Relaxed structures from a DFT study of F on O's site in amorphous In-Ga-Zn oxide (In:Ga:Zn = 2:1:2)

They can include metastable forms and reference structures, such as a clean host or a free molecule. Learned potentials proposed many of the starting structures, and made any amorphous part.

A periodic cell (FGa14In28O90Zn28, charge +1), relaxed in r2SCAN:
161
Lattice="12.7228 0 0 0 12.7228 0 0 0 12.7228" pbc="T T T"
Zn 5.901 5.856 0.021
O 4.938 9.074 0.194
Zn 8.811 0.93 0.26
Zn 0.988 6.663 0.343
Ga 4.681 11.027 0.318
Ga 1.806 12.454 0.346
O 5.232 0.537 0.47
O 12.62 2.548 0.464
O 3.465 3.658 0.586
In 8.597 7.108 0.564
O 7.752 9.132 0.556
Ga 1.743 2.713 0.719
Zn 1.425 9.515 0.693
O 2.898 11.003 0.677
O 6.457 4.19 0.853
O 7.952 11.987 0.869
In 5.249 2.578 0.964
O 9.412 5.196 0.991
O 12.459 8.099 1.102
Ga 11.336 12.238 1.054
O 10.52 10.531 1.253
O 2.303 1.11 1.437
Ga 8.673 10.463 1.444
O 0.363 11.89 1.387
O 6.564 6.817 1.57
O 7.681 1.895 1.655
O 2.35 6.68 1.735
O 10.406 0.844 1.937
Zn 3.129 4.961 2.035
In 6.495 0.083 2.148
Zn 11.693 2.472 2.094
In 5.901 8.77 2.072
O 5.355 10.957 2.101
O 1.563 3.796 2.346
O 9.659 7.631 2.386
Ga 11.524 7.854 2.649
O 1.758 9.475 2.707
Zn 1.122 0.195 2.919
Zn 3.476 10.667 2.935
In 9.866 5.383 2.977
F 5.217 1.769 3.069
Ga 2.592 7.855 3.091
In 8.992 1.812 3.284
O 10.488 3.405 3.315
O 8.631 10.326 3.296
O 11.763 6.204 3.397
O 4.38 5.051 3.456
In 6.295 5.86 3.474
O 4.226 8.69 3.464
O 0.116 1.739 3.665
Zn 10.535 10.801 3.767
O 6.836 8.035 3.858
O 11.674 9.154 3.935
O 12.114 11.877 3.94
O 7.396 0.416 4.032
Ga 1.302 3.143 3.993
Zn 8.723 8.355 3.969
O 2.503 11.976 3.976
O 8.123 5.174 4.109
Zn 0.687 10.399 4.071
O 2.113 7.054 4.724
Zn 0.226 6.128 4.892
Zn 6.187 1.655 5.087
Zn 3.537 5.592 5.109
In 7.796 11.359 5.081
Zn 2.974 0.672 5.215
In 11.771 0.752 5.222
O 9.879 1.591 5.184
Zn 11.162 3.531 5.234
O 0.335 4.229 5.17
O 5.871 10.611 5.181
O 2.395 2.47 5.31
In 5.518 8.485 5.413
O 5.398 6.293 5.551
O 9.485 7.761 5.596
O 9.731 10.772 5.632
Zn 8.354 4.555 5.942
O 7.265 2.935 5.998
In 11.211 8.86 6.002
O 0.702 9.97 6.008
O 4.839 0.76 6.122
O 12.592 7.297 6.424
O 10.178 4.57 6.478
In 1.86 8.309 6.461
In 4.409 11.263 6.477
O 3.844 9.111 6.686
Zn 8.646 1.78 6.753
O 2.765 5.083 6.828
O 12.185 2.33 6.95
O 2.693 12.293 6.932
O 7.994 12.578 6.899
In 1.365 3.42 7.009
Zn 8.327 7.371 7.008
O 11.751 12.431 6.975
O 6.707 8.529 7.236
In 5.672 5.198 7.294
In 0.876 11.515 7.485
In 9.913 11.499 7.614
O 7.687 5.604 7.686
O 10.847 9.636 7.88
In 4.259 1.538 8.034
Zn 12.685 6.651 8.233
O 5.074 3.521 8.282
In 10.848 3.937 8.327
O 5.394 11.06 8.329
O 9.737 2.101 8.353
O 0.117 4.738 8.386
O 1.822 7.483 8.433
Ga 6.917 12.157 8.367
Ga 11.705 1.187 8.462
O 2.398 2.371 8.537
Ga 2.918 5.946 8.467
O 4.636 6.549 8.497
In 4.96 8.605 8.615
Zn 7.718 9.223 8.901
O 0.611 0.375 9.002
O 6.236 1.034 8.991
O 9.06 7.763 8.955
O 0.637 10.343 9.129
O 8.252 11.049 9.051
O 10.707 12.501 9.345
Ga 10.562 8.774 9.449
Zn 6.361 3.078 9.58
In 8.291 5.889 9.754
O 12.029 7.643 9.838
O 3.739 0.369 9.865
O 11.889 2.583 9.93
O 10.322 5.271 9.896
Zn 4.042 11.18 9.916
Ga 2.012 1.176 10.042
O 2.438 5.065 9.957
O 3.527 9.33 10.018
O 6.443 8.498 10.111
Zn 8.983 2.04 10.161
In 1.404 8.813 10.212
O 7.947 3.77 10.255
In 0.663 4.047 10.376
In 12.413 11.67 10.528
O 10.358 10.091 10.749
Zn 9.343 11.834 10.672
O 8.024 0.518 11.052
In 5.847 0.601 11.123
Ga 11.293 6.31 11.055
In 3.763 4.108 11.213
O 2.001 2.692 11.336
O 5.325 2.69 11.281
O 5.492 11.236 11.386
O 1.368 12.717 11.37
O 4.423 6.043 11.674
O 7.649 6.046 11.712
Zn 6.527 9.422 11.712
Zn 11.477 1.937 11.772
O 0.023 5.5 11.797
Zn 3.876 7.861 11.786
O 0.304 10.065 11.829
O 10.221 7.497 11.942
O 9.611 2.473 12.041
O 1.983 8.032 12.044
O 11.066 12.669 11.992
In 8.246 3.986 12.502
In 11.252 9.228 12.473

A periodic cell (FGa14In28O90Zn28, charge +1), relaxed in HSE06:
161
Lattice="12.7228 0 0 0 12.7228 0 0 0 12.7228" pbc="T T T"
Zn 5.983 5.816 0.004
Zn 8.809 0.936 0.266
Zn 0.906 6.703 0.323
O 4.875 9.012 0.262
Ga 4.636 10.962 0.327
Ga 1.795 12.46 0.344
O 5.268 0.587 0.478
O 12.626 2.574 0.484
O 3.484 3.592 0.623
In 8.6 7.123 0.558
O 7.709 9.126 0.57
Zn 1.343 9.58 0.725
O 2.875 11.011 0.725
Ga 1.741 2.712 0.76
O 6.546 4.156 0.816
O 7.966 11.976 0.867
In 5.31 2.592 0.98
O 9.425 5.222 0.97
Ga 11.326 12.216 1.032
O 12.437 8.11 1.114
O 10.508 10.514 1.213
Ga 8.668 10.449 1.438
O 0.351 11.868 1.37
O 2.259 1.098 1.457
O 2.514 6.762 1.584
O 6.569 6.819 1.578
O 7.697 1.863 1.685
O 10.41 0.816 1.935
Zn 3.157 4.962 2.014
In 6.51 0.065 2.128
Zn 11.671 2.443 2.1
In 5.932 8.782 2.099
O 5.358 10.958 2.082
O 1.58 3.835 2.365
O 9.642 7.634 2.381
Ga 11.492 7.862 2.653
O 1.743 9.447 2.72
Zn 1.098 0.171 2.92
Zn 3.465 10.671 2.939
In 9.854 5.374 2.951
F 5.239 1.803 3.081
Ga 2.625 7.856 3.067
In 8.996 1.776 3.298
O 10.448 3.402 3.294
O 8.634 10.322 3.288
O 4.393 5.11 3.441
O 11.741 6.206 3.378
In 6.303 5.895 3.491
O 4.236 8.708 3.451
O 0.109 1.741 3.666
Zn 10.538 10.803 3.787
O 6.828 8.046 3.877
O 11.66 9.148 3.944
O 12.135 11.87 3.949
O 7.39 0.389 4.018
Ga 1.293 3.137 3.993
Zn 8.724 8.355 3.975
O 2.486 11.968 3.981
O 8.133 5.24 4.11
Zn 0.7 10.386 4.105
O 2.109 7.039 4.672
Zn 0.205 6.11 4.876
Zn 6.175 1.645 5.073
Zn 3.544 5.603 5.114
In 7.796 11.365 5.081
Zn 2.957 0.653 5.25
In 11.809 0.732 5.237
O 9.938 1.575 5.161
Zn 11.145 3.505 5.211
O 0.32 4.216 5.164
O 5.882 10.617 5.203
O 2.374 2.459 5.306
In 5.521 8.498 5.429
O 5.392 6.306 5.563
O 9.481 7.784 5.611
O 9.722 10.805 5.621
O 7.342 2.898 5.901
Zn 8.354 4.562 5.929
In 11.226 8.834 6
O 0.704 9.928 6.03
O 4.823 0.772 6.146
O 12.605 7.28 6.408
In 1.873 8.276 6.443
O 10.18 4.533 6.479
In 4.419 11.256 6.496
O 3.841 9.094 6.644
Zn 8.696 1.782 6.73
O 2.753 5.092 6.83
O 2.676 12.226 6.915
O 8.023 12.597 6.885
O 12.21 2.312 6.961
In 1.369 3.416 7.001
Zn 8.322 7.412 7.029
O 11.786 12.413 6.978
In 5.675 5.274 7.325
O 6.668 8.519 7.255
In 0.88 11.469 7.514
In 9.931 11.502 7.6
O 7.691 5.617 7.676
O 10.789 9.616 7.841
In 4.304 1.596 8.039
O 5.147 3.544 8.232
Zn 12.686 6.654 8.231
In 10.877 3.919 8.311
O 5.44 11.121 8.304
Ga 6.95 12.201 8.348
O 9.764 2.102 8.353
O 0.131 4.735 8.388
O 1.818 7.474 8.425
Ga 11.733 1.178 8.467
O 2.418 2.377 8.511
Ga 2.899 5.932 8.482
O 4.606 6.56 8.527
In 4.903 8.61 8.633
Zn 7.678 9.25 8.909
O 0.636 0.365 9.011
O 6.271 1.056 9.014
O 9.031 7.781 8.973
O 8.267 11.066 9.02
O 0.497 10.311 9.131
O 10.722 12.497 9.333
Ga 10.553 8.786 9.428
Zn 6.373 3.085 9.594
In 8.321 5.885 9.725
O 3.402 9.544 9.721
O 11.996 7.64 9.814
Zn 4.062 11.287 9.846
O 3.779 0.462 9.856
O 11.919 2.583 9.932
O 10.333 5.263 9.865
Ga 2.029 1.192 10.03
O 2.465 5.032 9.972
O 6.388 8.538 10.092
Zn 8.992 2.035 10.155
O 7.971 3.786 10.249
In 1.464 8.873 10.184
In 0.672 4.054 10.371
In 12.424 11.693 10.535
Zn 9.341 11.826 10.644
O 10.318 10.072 10.742
Ga 11.284 6.317 11.021
O 8.031 0.517 11.061
In 5.86 0.601 11.144
O 1.986 2.69 11.34
O 5.335 2.695 11.263
In 3.744 4.046 11.252
O 5.433 11.236 11.419
O 1.428 12.691 11.351
O 7.681 6.072 11.681
Zn 6.417 9.354 11.732
Zn 11.498 1.953 11.78
O 0.006 5.501 11.774
O 4.386 5.933 11.827
O 0.278 10.091 11.831
O 9.625 2.47 12.038
O 10.239 7.485 11.959
O 1.913 8.074 12.022
O 11.097 12.681 11.981
In 11.244 9.226 12.437
In 8.311 4.01 12.457
Zn 3.672 7.548 12.453

A periodic cell (FGa14In28O90Zn28, charge -1), relaxed in r2SCAN:
161
Lattice="12.7228 0 0 0 12.7228 0 0 0 12.7228" pbc="T T T"
O 4.943 9.126 0.169
Zn 0.908 6.656 0.294
Ga 4.714 11.174 0.306
O 5.117 0.381 0.402
Zn 8.786 1.056 0.39
Ga 1.804 12.405 0.393
In 8.595 7.14 0.548
O 7.771 9.194 0.528
O 12.639 2.536 0.555
O 3.538 3.619 0.737
Zn 1.432 9.456 0.741
O 2.909 10.961 0.681
Ga 1.816 2.67 0.795
O 9.215 5.155 1.027
O 7.925 12.127 0.985
O 12.409 8.116 1.093
Ga 11.301 12.3 1.086
O 10.463 10.598 1.281
O 0.317 11.868 1.393
O 2.262 1.043 1.516
O 6.591 6.8 1.467
Ga 8.6 10.552 1.468
O 2.124 6.685 1.726
O 7.553 2.085 1.821
In 5.746 3.429 1.92
O 10.318 0.893 1.962
Zn 3.038 5.017 1.978
In 5.877 8.772 2.026
In 6.331 0.201 2.125
O 5.374 10.955 2.114
Zn 11.64 2.451 2.156
O 1.572 3.767 2.413
O 9.683 7.595 2.357
Ga 11.546 7.8 2.657
O 1.8 9.376 2.722
Zn 1.125 0.147 2.944
Zn 3.474 10.627 2.909
In 9.823 5.369 2.98
Ga 2.707 7.702 3.124
F 5.105 1.625 3.325
O 8.642 10.25 3.301
O 10.435 3.407 3.381
O 3.991 5.91 3.384
O 11.743 6.15 3.409
In 8.85 1.899 3.519
In 6.203 5.83 3.455
O 4.234 8.758 3.483
O 0.115 1.718 3.711
Zn 10.566 10.733 3.693
O 6.797 8 3.794
Zn 8.69 8.247 3.926
O 11.701 9.104 3.931
O 12.171 11.794 3.919
O 7.377 0.324 3.996
Ga 1.3 3.123 4.047
O 2.527 11.944 3.991
Zn 0.74 10.301 4.06
O 8.153 5.445 4.213
O 1.982 7.136 4.804
Zn 0.167 6.135 4.938
In 7.84 11.308 5.036
In 11.863 0.626 5.225
Zn 3.014 0.652 5.228
Zn 6.196 1.539 5.197
O 10.044 1.503 5.221
O 0.354 4.228 5.234
Zn 3.417 5.738 5.209
O 5.911 10.585 5.238
O 2.408 2.448 5.35
Zn 11.192 3.448 5.283
O 7.677 2.739 5.418
In 5.497 8.488 5.366
O 5.351 6.308 5.541
O 9.494 7.834 5.585
O 9.815 10.812 5.606
Zn 8.38 4.552 5.909
In 11.217 8.913 6.01
O 0.651 9.967 6.038
O 4.848 0.7 6.224
O 10.192 4.496 6.524
O 12.527 7.295 6.49
In 1.812 8.326 6.535
In 4.409 11.238 6.492
Zn 8.777 1.714 6.717
O 3.827 9.073 6.707
O 2.845 5.065 6.932
Zn 8.312 7.364 6.929
O 2.668 12.234 6.891
O 8.021 12.536 6.878
O 12.233 2.34 7.04
O 11.791 12.429 7.032
In 1.413 3.402 7.059
O 6.691 8.472 7.218
In 5.608 5.268 7.278
In 0.896 11.5 7.537
O 7.675 5.591 7.585
In 9.924 11.514 7.618
O 5.519 3.292 7.661
O 10.85 9.666 7.903
In 4.331 1.565 8.176
Zn 12.658 6.628 8.272
O 5.416 10.956 8.318
Ga 6.927 12.067 8.34
O 9.766 2.056 8.359
In 10.926 3.888 8.356
Ga 11.747 1.168 8.507
O 0.193 4.733 8.454
O 1.811 7.447 8.492
O 2.441 2.371 8.59
Ga 2.912 5.925 8.603
O 4.647 6.516 8.601
In 4.968 8.59 8.611
O 9.09 7.765 8.897
Zn 7.72 9.191 8.877
O 6.319 0.922 8.981
O 0.643 0.366 9.056
O 8.281 11.014 9.051
O 0.609 10.328 9.16
Zn 6.498 3.03 9.289
O 10.717 12.49 9.378
Ga 10.555 8.802 9.463
In 8.335 5.886 9.619
O 3.7 0.248 9.819
O 12.016 7.664 9.848
O 10.348 5.277 9.86
Zn 4.088 11.114 9.941
O 11.922 2.582 9.978
O 3.523 9.276 10.026
Ga 2.06 1.152 10.107
O 8.015 3.762 10.073
O 2.572 4.956 10.064
O 6.458 8.482 10.103
Zn 9.008 1.97 10.162
In 1.384 8.816 10.247
In 0.772 4.002 10.433
O 5.017 2.572 10.469
In 12.423 11.68 10.582
Zn 9.327 11.856 10.709
O 10.309 10.089 10.785
Ga 11.291 6.318 11.034
O 8.029 0.55 11.135
In 5.815 0.693 11.157
O 5.549 11.234 11.316
O 2.038 2.633 11.443
In 3.956 4.041 11.443
O 1.386 12.688 11.415
O 7.745 6.103 11.584
Zn 6.512 9.477 11.682
Zn 11.514 1.968 11.835
O 12.721 5.476 11.771
O 4.356 6.093 11.77
Zn 3.862 7.917 11.801
O 0.278 10.056 11.857
O 9.626 2.498 12.041
O 10.243 7.489 11.964
O 1.957 8.026 12.049
O 11.07 12.697 12.011
In 8.266 4.042 12.281
In 11.209 9.268 12.52
Zn 6.001 5.94 12.561
O 6.232 3.933 12.669

A periodic cell (FGa14In28O90Zn28, charge -1), relaxed in HSE06:
161
Lattice="12.7228 0 0 0 12.7228 0 0 0 12.7228" pbc="T T T"
O 6.261 3.924 0.081
O 4.94 9.119 0.176
Zn 0.929 6.671 0.277
Ga 4.733 11.171 0.311
Ga 1.852 12.422 0.34
O 5.148 0.363 0.407
Zn 8.817 1.034 0.397
O 7.769 9.178 0.523
O 12.593 2.579 0.581
O 3.249 3.798 0.597
In 8.587 7.127 0.57
Zn 1.427 9.48 0.721
O 2.936 10.977 0.712
Ga 1.741 2.707 0.798
O 7.941 12.121 0.999
O 9.161 5.141 1.071
O 12.404 8.118 1.075
Ga 11.327 12.271 1.078
O 10.455 10.576 1.257
O 0.356 11.875 1.304
O 2.246 1.071 1.456
O 6.577 6.816 1.491
Ga 8.585 10.533 1.457
O 2.095 6.668 1.754
O 7.628 2.053 1.863
O 10.347 0.841 1.986
In 5.863 8.774 2.033
In 6.349 0.193 2.117
In 6.061 3.492 2.094
Zn 2.971 4.978 2.063
O 5.4 10.947 2.114
Zn 11.643 2.413 2.211
O 9.696 7.566 2.36
O 1.559 3.679 2.514
Ga 11.565 7.73 2.629
O 1.814 9.356 2.696
Zn 1.141 0.147 2.886
Zn 3.461 10.628 2.877
In 9.835 5.32 2.993
Ga 2.712 7.692 3.123
F 5.175 1.68 3.293
O 8.615 10.2 3.284
O 10.416 3.375 3.41
O 4 5.894 3.395
O 11.744 6.099 3.403
In 6.203 5.887 3.508
O 4.232 8.756 3.484
Zn 10.558 10.547 3.55
In 8.873 1.877 3.56
O 12.156 11.652 3.697
O 0.056 1.601 3.782
O 6.768 8.01 3.807
Zn 8.673 8.146 3.924
O 11.724 9.004 3.933
O 7.388 0.314 3.99
Zn 0.763 10.252 4.039
O 2.501 11.939 3.965
Ga 1.238 3.016 4.122
O 8.199 5.56 4.252
O 1.984 7.143 4.807
Zn 0.169 6.088 4.945
In 11.626 0.294 5.048
In 7.89 11.309 5.01
Zn 6.202 1.527 5.182
Zn 3.416 5.742 5.222
Zn 2.966 0.6 5.267
O 10.063 1.521 5.264
O 0.335 4.186 5.267
O 5.97 10.586 5.268
O 2.369 2.391 5.409
O 7.683 2.744 5.412
Zn 11.212 3.321 5.388
In 5.496 8.505 5.381
O 9.935 11.057 5.491
O 5.349 6.316 5.56
O 9.434 8.038 5.643
Zn 8.402 4.569 5.903
In 11.266 8.908 6.001
O 0.641 9.968 6.029
O 4.851 0.695 6.22
O 10.191 4.488 6.533
O 12.533 7.29 6.48
In 1.819 8.336 6.524
In 4.467 11.235 6.512
Zn 8.759 1.734 6.749
O 3.832 9.084 6.698
O 2.793 5.074 6.926
O 2.69 12.146 6.883
O 8.039 12.538 6.868
Zn 8.315 7.399 6.974
O 11.841 12.493 6.989
In 1.397 3.403 7.092
O 12.193 2.46 7.183
O 6.653 8.464 7.236
In 5.634 5.309 7.303
In 0.893 11.522 7.535
O 7.684 5.62 7.612
In 9.953 11.561 7.591
O 5.515 3.344 7.694
O 10.799 9.691 7.846
In 4.363 1.585 8.141
Zn 12.66 6.654 8.277
O 5.463 10.982 8.322
Ga 6.956 12.106 8.344
O 9.725 2.081 8.386
In 10.924 3.904 8.37
Ga 11.758 1.206 8.524
O 2.481 2.35 8.541
O 0.188 4.776 8.501
O 1.81 7.477 8.48
Ga 2.877 5.925 8.587
O 4.604 6.527 8.572
In 4.946 8.581 8.617
O 9.071 7.799 8.919
Zn 7.688 9.229 8.877
O 6.34 0.961 8.982
O 8.309 11.037 9.022
O 0.646 0.381 9.054
O 0.566 10.329 9.132
Zn 6.471 3.063 9.332
O 10.749 12.494 9.348
Ga 10.549 8.842 9.428
In 8.338 5.915 9.646
O 3.755 0.287 9.78
O 11.989 7.697 9.835
O 10.335 5.302 9.857
Zn 4.118 11.144 9.924
O 11.881 2.599 10.01
O 2.541 4.956 10.047
O 3.509 9.319 9.983
Ga 2.087 1.149 10.07
O 7.995 3.797 10.105
O 6.436 8.501 10.093
Zn 8.983 1.995 10.18
In 1.4 8.856 10.231
In 0.739 4.01 10.444
O 5.047 2.603 10.559
In 12.452 11.695 10.579
Zn 9.347 11.869 10.676
O 10.301 10.088 10.776
Ga 11.286 6.345 11.017
O 8.029 0.543 11.135
In 5.814 0.702 11.162
O 5.55 11.241 11.323
O 1.517 12.561 11.332
O 1.951 2.572 11.358
In 3.899 4.069 11.409
O 4.445 6.095 11.649
O 7.746 6.104 11.607
Zn 6.498 9.466 11.686
O 12.712 5.503 11.755
Zn 3.872 7.885 11.809
O 0.263 10.039 11.827
Zn 11.491 1.991 11.852
O 10.24 7.474 11.995
O 1.973 8.044 12.025
O 11.1 12.7 12.004
O 9.598 2.504 12.066
In 8.261 4.058 12.278
In 11.204 9.253 12.492
Zn 5.99 5.903 12.614
